Relaxed structures: amorphous Co41Fe33B20Ta6

A learned potential made each cell by melting and quenching, and DFT then relaxed it at 0 K.

A cell of the glass, with its volume free (B20Co40Fe32Ta6), relaxed in r2SCAN:
98
Lattice="10.0786 0 0 0 10.0786 0 0 0 10.0786" pbc="T T T"
Co 0.147 1.959 0.214
Fe 7.806 4.963 0.192
B 8.682 0.757 0.349
Co 5.542 8.506 0.397
Fe 5.229 5.73 0.544
Co 1.192 4.228 0.731
B 1.702 8.628 0.683
Fe 3.495 7.478 0.814
Fe 2.458 2.003 0.92
Fe 6.041 3.445 0.885
B 3.533 3.832 0.989
Co 3.4 9.93 0.952
Co 7.764 7.269 1.189
B 8.138 9.456 1.242
B 3.004 5.446 1.326
Co 7.004 1.253 1.36
Fe 0.855 0.22 1.514
B 5.398 0.193 1.517
Co 8.5 3.16 1.542
Co 1.334 6.71 1.487
Fe 4.558 2.066 2.114
Co 5.783 7.035 2.41
Fe 9.563 8.406 2.36
Co 4.718 4.534 2.524
Co 7.142 5.092 2.48
Fe 0.526 2.583 2.643
Ta 9.619 5.438 2.66
Fe 8.835 0.93 2.774
Fe 2.379 4.05 2.917
Fe 2.131 8.742 2.854
Fe 4.614 9.093 2.944
Co 7.06 9.207 2.863
B 6.052 0.833 3.148
Co 6.46 2.976 3.378
Ta 3.442 6.553 3.361
Ta 2.634 1.159 3.499
B 0.477 10.013 3.522
Co 7.815 7.172 4.043
Fe 0.549 7.443 4.146
Fe 8.703 3.374 4.155
B 0.643 4.047 4.242
B 5.583 7.563 4.339
Co 5.638 5.515 4.434
B 7.643 5.153 4.47
Fe 4.074 3.548 4.706
Fe 8.958 9.349 4.74
Fe 7.549 1.279 4.795
Co 5.096 1.389 4.794
Co 0.194 1.588 4.915
B 1.883 3.041 4.994
B 2.421 7.785 4.997
Co 3.84 9.242 5.086
Fe 2.096 5.318 5.242
Fe 9.509 5.751 5.325
Fe 6.292 9.243 5.292
Fe 1.435 9.552 5.315
Co 6.431 3.506 5.821
Co 2.873 1.459 5.946
B 8.209 4.377 5.933
Fe 4.2 7.007 5.95
B 9.183 7.678 5.874
Co 0.256 3.844 6.288
B 8.878 0.566 6.366
Ta 6.871 6.594 6.383
B 4.639 0.384 6.518
Co 1.275 7.108 6.5
Co 8.489 2.52 6.705
Co 4.553 4.924 6.778
Co 2.691 3.666 6.939
Co 6.663 0.919 7.085
B 1.969 0.207 7.201
Fe 4.843 2.444 7.164
Co 7.957 8.877 7.178
Fe 0.784 1.761 7.296
Fe 2.947 8.574 7.298
Fe 0.24 9.129 7.258
B 2.846 6.1 7.414
Fe 5.5 8.922 7.723
Co 8.262 4.87 7.815
Co 9.374 6.887 7.771
Co 1.081 5.188 8.05
Co 3.564 0.711 8.333
Co 9.065 0.781 8.382
Co 6.024 4.848 8.538
Fe 4.545 6.925 8.475
Co 9.742 3.535 8.831
Co 2.005 2.885 8.941
Fe 7.175 7.106 8.999
Co 1.797 7.398 9.011
Ta 7.353 2.483 9.063
Co 1.505 0.112 9.225
Co 4.369 3.14 9.324
Co 3.123 5.151 9.299
B 3.817 8.901 9.278
Fe 7.195 9.713 9.365
Co 5.304 0.963 9.695
Ta 9.601 8.613 9.719
Fe 9.823 5.975 9.905

A cell of the glass, with its volume free (B20Co42Fe34Ta6), relaxed in r2SCAN:
102
Lattice="10.2328 0 0 0 10.2328 0 0 0 10.2328" pbc="T T T"
B 6.449 0.356 0.023
Fe 3.025 4.417 0.109
B 9.155 4.698 0.055
Co 9.498 2.691 0.463
Ta 4.649 1.911 0.582
B 0.478 7.524 0.585
Fe 1.592 9.327 0.621
Co 5.502 4.149 0.736
Co 2.749 6.906 0.658
Co 7.207 8.743 0.667
Co 8.298 0.656 0.898
Co 0.645 5.61 0.924
Fe 8.698 6.647 0.901
Fe 4.476 8.791 0.897
Fe 6.212 6.666 1.339
B 4.259 5.502 1.453
Co 1.312 3.34 1.565
Co 7.778 4.455 1.653
Co 9.673 9.006 1.699
Co 0.385 1.005 1.768
B 9.759 4.288 1.88
Co 5.974 0.175 2.016
Co 3.119 0.495 1.976
B 2.77 8.575 2.193
Co 1.192 7.386 2.535
B 5.844 8.456 2.518
Co 6.518 2.598 2.635
Fe 2.298 5.266 2.583
Co 8.959 2.565 2.733
Fe 4.085 7.079 2.714
Co 3.897 3.468 2.751
B 7.531 6.14 2.839
Fe 7.933 8.188 3.017
Fe 5.696 4.95 3.068
Fe 8.139 0.467 3.224
Co 9.492 5.918 3.17
Fe 1.995 2.089 3.343
Fe 1.333 9.748 3.295
Co 4.1 9.231 3.575
Fe 4.757 1.399 3.741
Co 0.297 3.788 3.866
Co 6.084 7.083 4.096
Fe 7.752 4.539 4.22
Fe 9.991 8.084 4.302
Co 10.229 1.106 4.404
B 2.412 4.072 4.352
Co 6.274 9.457 4.352
Co 3.727 5.763 4.535
Fe 2.367 7.91 4.635
B 3.487 2.784 4.803
Co 1.208 5.772 4.791
Co 2.746 0.594 5.031
B 6.495 1.14 5.076
Co 8.283 2.405 5.105
Fe 5.728 3.266 5.092
B 4.699 10.163 5.378
Co 8.247 6.802 5.468
Co 5.673 5.506 5.728
Ta 8.434 9.838 5.708
Fe 9.515 4.827 5.852
Ta 1.244 2.716 5.967
Fe 4.578 7.929 5.959
B 6.67 8.024 6.045
Co 0.895 9.645 5.955
Co 3.465 4.246 6.307
Fe 4.346 1.788 6.465
Co 7.396 4.426 6.75
Co 2.575 6.533 6.691
B 2.429 8.474 6.678
Co 6.169 9.937 6.702
Fe 0.106 7.5 6.778
Co 9.739 1.264 7.039
Fe 6.978 1.946 7.016
B 4.465 6.027 7.343
Fe 3.804 9.863 7.3
Fe 1.083 4.927 7.356
Co 8.025 8.22 7.596
Fe 1.905 0.888 7.691
Co 6.466 6.455 7.68
B 9.696 9.56 7.67
Fe 2.65 3.205 8.245
Ta 5.245 3.808 8.235
Ta 8.862 3.226 8.252
B 3.184 5.279 8.283
Fe 8.984 5.995 8.263
B 0.739 2.384 8.359
Fe 1.374 8.964 8.435
Co 7.875 0.244 8.607
Co 5.523 1.03 8.633
B 3.689 1.579 8.563
Fe 3.369 7.691 8.624
Ta 5.746 8.718 8.807
Co 1.141 6.649 9.021
Co 0.716 4.133 9.436
Fe 10.105 0.64 9.453
B 7.408 7.149 9.465
Fe 9.32 8.498 9.54
Fe 7.206 5.045 9.594
Fe 4.875 6.15 9.614
Co 3.404 10.071 9.584
Co 7.084 2.467 9.995
Fe 1.945 1.789 10.159

A cell of the glass, with its volume free (B20Co40Fe32Ta6), relaxed in r2SCAN:
98
Lattice="10.0658 0 0 0 10.0658 0 0 0 10.0658" pbc="T T T"
B 2.052 1.985 0.15
Fe 7.251 8.921 0.288
B 5.263 6.203 0.557
Co 2.159 8.563 0.567
B 5.315 3.031 0.758
B 6.905 6.655 0.931
B 2.275 6.686 0.976
Co 1.16 0.525 1.099
Fe 6.21 0.988 1.097
Ta 7.856 2.965 1.179
Fe 4.8 8.164 1.209
Fe 0.538 2.883 1.298
Fe 8.942 5.443 1.297
Co 0.269 7.472 1.381
Ta 8.866 0.193 1.527
Co 6.125 4.708 1.64
Ta 3.647 0.308 1.734
Co 3.068 3.25 1.658
Co 1.222 5.134 1.706
Co 3.717 5.596 1.705
Co 8.189 7.56 2.2
Co 5.163 2.505 2.631
Co 6.667 9.187 2.674
B 1.539 3.373 3.034
Co 0.862 9.299 3.039
B 5.501 0.645 3.204
Ta 5.545 6.789 3.185
Ta 2.539 7.451 3.171
Fe 1.897 1.359 3.343
Fe 7.365 1.521 3.332
Co 9.648 1.909 3.285
B 6.736 3.55 3.408
Fe 9.775 4.289 3.395
Fe 7.701 5.385 3.387
B 3.182 2.956 3.749
Fe 10.02 6.748 3.779
Co 4.51 8.986 3.758
Fe 4.72 4.415 3.874
Fe 2.327 4.992 4.026
Fe 8.782 9.441 4.045
B 2.596 9.659 4.194
Co 4.016 1.2 4.467
Co 7.476 7.575 4.642
Co 8.214 3.374 4.971
Fe 6.467 0.064 5.057
B 8.411 1.281 5.13
Co 5.876 2.591 5.064
B 0.592 4.96 5.1
Co 0.382 0.788 5.154
Co 1.22 3.019 5.151
Co 6.485 5.326 5.431
Co 3.949 5.923 5.458
B 9.222 7.78 5.499
Co 0.874 8.702 5.49
Co 3.136 8.208 5.595
Fe 8.892 5.715 5.724
B 4.538 9.679 5.765
Co 3.458 3.194 5.857
Fe 5.533 7.729 5.866
Fe 1.492 6.492 6.086
Fe 2.491 0.478 6.293
Fe 8.556 9.622 6.474
Fe 7.148 1.753 6.892
Fe 9.512 2.112 6.933
Fe 5.526 3.907 6.992
Fe 4.664 1.361 7.066
Fe 0.489 4.382 7.131
B 3.274 6.935 7.244
Co 7.369 6.87 7.212
Co 7.951 4.119 7.31
Fe 2.916 4.915 7.431
Co 9.679 7.616 7.425
Co 6.399 9.385 7.398
Co 0.488 0.073 7.601
Co 5.094 6.077 7.588
Co 1.933 2.365 7.738
Fe 4.139 8.831 7.653
Co 1.893 8.292 7.882
B 3.859 3.135 8.006
B 8.968 5.724 7.994
B 8.117 8.624 8.399
B 8.3 2.723 8.744
Co 2.488 0.29 8.991
Co 7.98 0.694 8.992
Fe 6.196 2.519 8.985
Fe 5.935 7.569 9.069
Ta 0.931 6.39 9.159
Fe 5.234 0.147 9.295
Co 0.078 1.755 9.339
Fe 7.031 4.986 9.311
Co 9.521 4.276 9.399
Co 3.53 6.804 9.388
Fe 2.116 4.002 9.546
Fe 4.584 4.526 9.514
Co 8.462 6.97 9.567
Co 9.95 9.058 9.567
Co 3.932 2.106 9.682
B 3.798 8.834 9.659

A cell of the glass, with its volume free (B20Co42Fe34Ta6), relaxed in r2SCAN:
102
Lattice="10.2166 0 0 0 10.2166 0 0 0 10.2166" pbc="T T T"
Fe 9.064 0.529 0.081
B 3.977 4.262 0.141
Co 1.051 9.099 0.172
Fe 3.393 0.575 0.303
Fe 6.757 6.861 0.325
Fe 6.379 0.556 0.701
Co 0.5 6.44 0.683
Fe 7.596 3.002 0.777
Fe 5.09 8.697 0.888
Co 2.768 7.577 1.262
Co 7.848 9 1.332
Fe 1.416 1.288 1.423
Co 5.475 4.493 1.384
B 8.648 6.794 1.48
Co 1.341 3.908 1.668
B 5.085 6.629 1.75
Fe 9.386 4.681 1.796
B 9.801 10.181 1.934
Fe 3.509 2.879 2.014
Co 3.349 5.42 2.084
Co 10.171 8.191 2.121
Fe 9.706 2.27 2.193
Co 5.792 2.081 2.407
Fe 7.2 5.391 2.507
Co 2.003 9.465 2.492
Fe 3.996 0.425 2.566
Co 7.944 0.935 2.588
Fe 6.685 7.59 2.808
Fe 1.118 5.97 2.982
Co 7.672 3.269 3.07
Fe 6.11 9.808 3.092
B 1.224 2.512 3.344
B 2.286 7.68 3.256
Co 4.283 8.226 3.275
Co 8.99 6.514 3.554
Fe 8.541 9.118 3.581
Co 5.011 6.037 3.714
Fe 0.436 0.358 3.802
B 4.407 2.134 3.94
Co 5.358 3.925 3.938
Co 2.598 3.98 4.001
Co 10.174 4.123 3.964
Co 2.629 1.302 4.244
Fe 0.551 8.096 4.448
B 7.258 0.322 4.677
Co 2.66 6.439 4.765
Ta 8.908 1.912 4.949
Co 7.911 4.361 4.988
Co 6.342 2.186 5.129
Fe 4.869 0.375 5.18
Fe 7.116 6.425 5.185
B 8.775 7.792 5.205
Fe 6.609 8.662 5.33
Ta 2.794 8.967 5.273
Co 1.073 2.556 5.478
B 3.867 5.014 5.452
Fe 9.813 6.015 5.737
Co 4.806 7 5.744
Co 9.064 9.714 5.775
Fe 3.782 2.881 5.869
B 9.653 3.882 5.991
Fe 1.666 4.754 6.247
B 1.432 7.123 6.246
Co 0.97 0.347 6.267
Fe 5.734 4.514 6.338
B 10.202 8.135 6.495
Ta 7.115 0.389 7.021
Co 7.707 3.019 7.005
Co 3.266 0.564 7.083
Co 4.83 8.929 7.12
Co 8.227 7.861 7.168
Co 8.044 5.335 7.322
Co 5.382 2.285 7.539
Co 1.776 2.581 7.613
Ta 3.25 6.546 7.638
Co 9.599 1.579 7.673
Fe 6.09 6.833 7.691
Co 1.751 8.66 7.688
Co 9.989 4.052 7.882
Fe 3.728 3.995 8.173
Fe 9.713 9.464 8.204
Ta 0.262 6.524 8.252
B 1.659 4.51 8.393
B 3.581 1.839 8.614
B 7.894 6.728 8.763
Co 5.125 0.263 8.85
B 8.35 3.48 8.863
Fe 1.435 0.722 8.955
B 5.135 8.06 8.997
Co 7.339 1.719 9.079
Ta 6.216 4.461 9.053
Fe 7.05 8.959 9.115
Co 3.364 8.805 9.306
B 1.956 7.415 9.599
Co 2.394 2.907 9.948
B 0.545 4.615 9.879
Fe 8.683 5.241 9.902
Co 9.071 7.911 9.931
Fe 10.028 2.711 9.98
Fe 2.384 5.432 10.011
Co 4.533 6.316 9.982
Fe 4.981 2.448 10.118
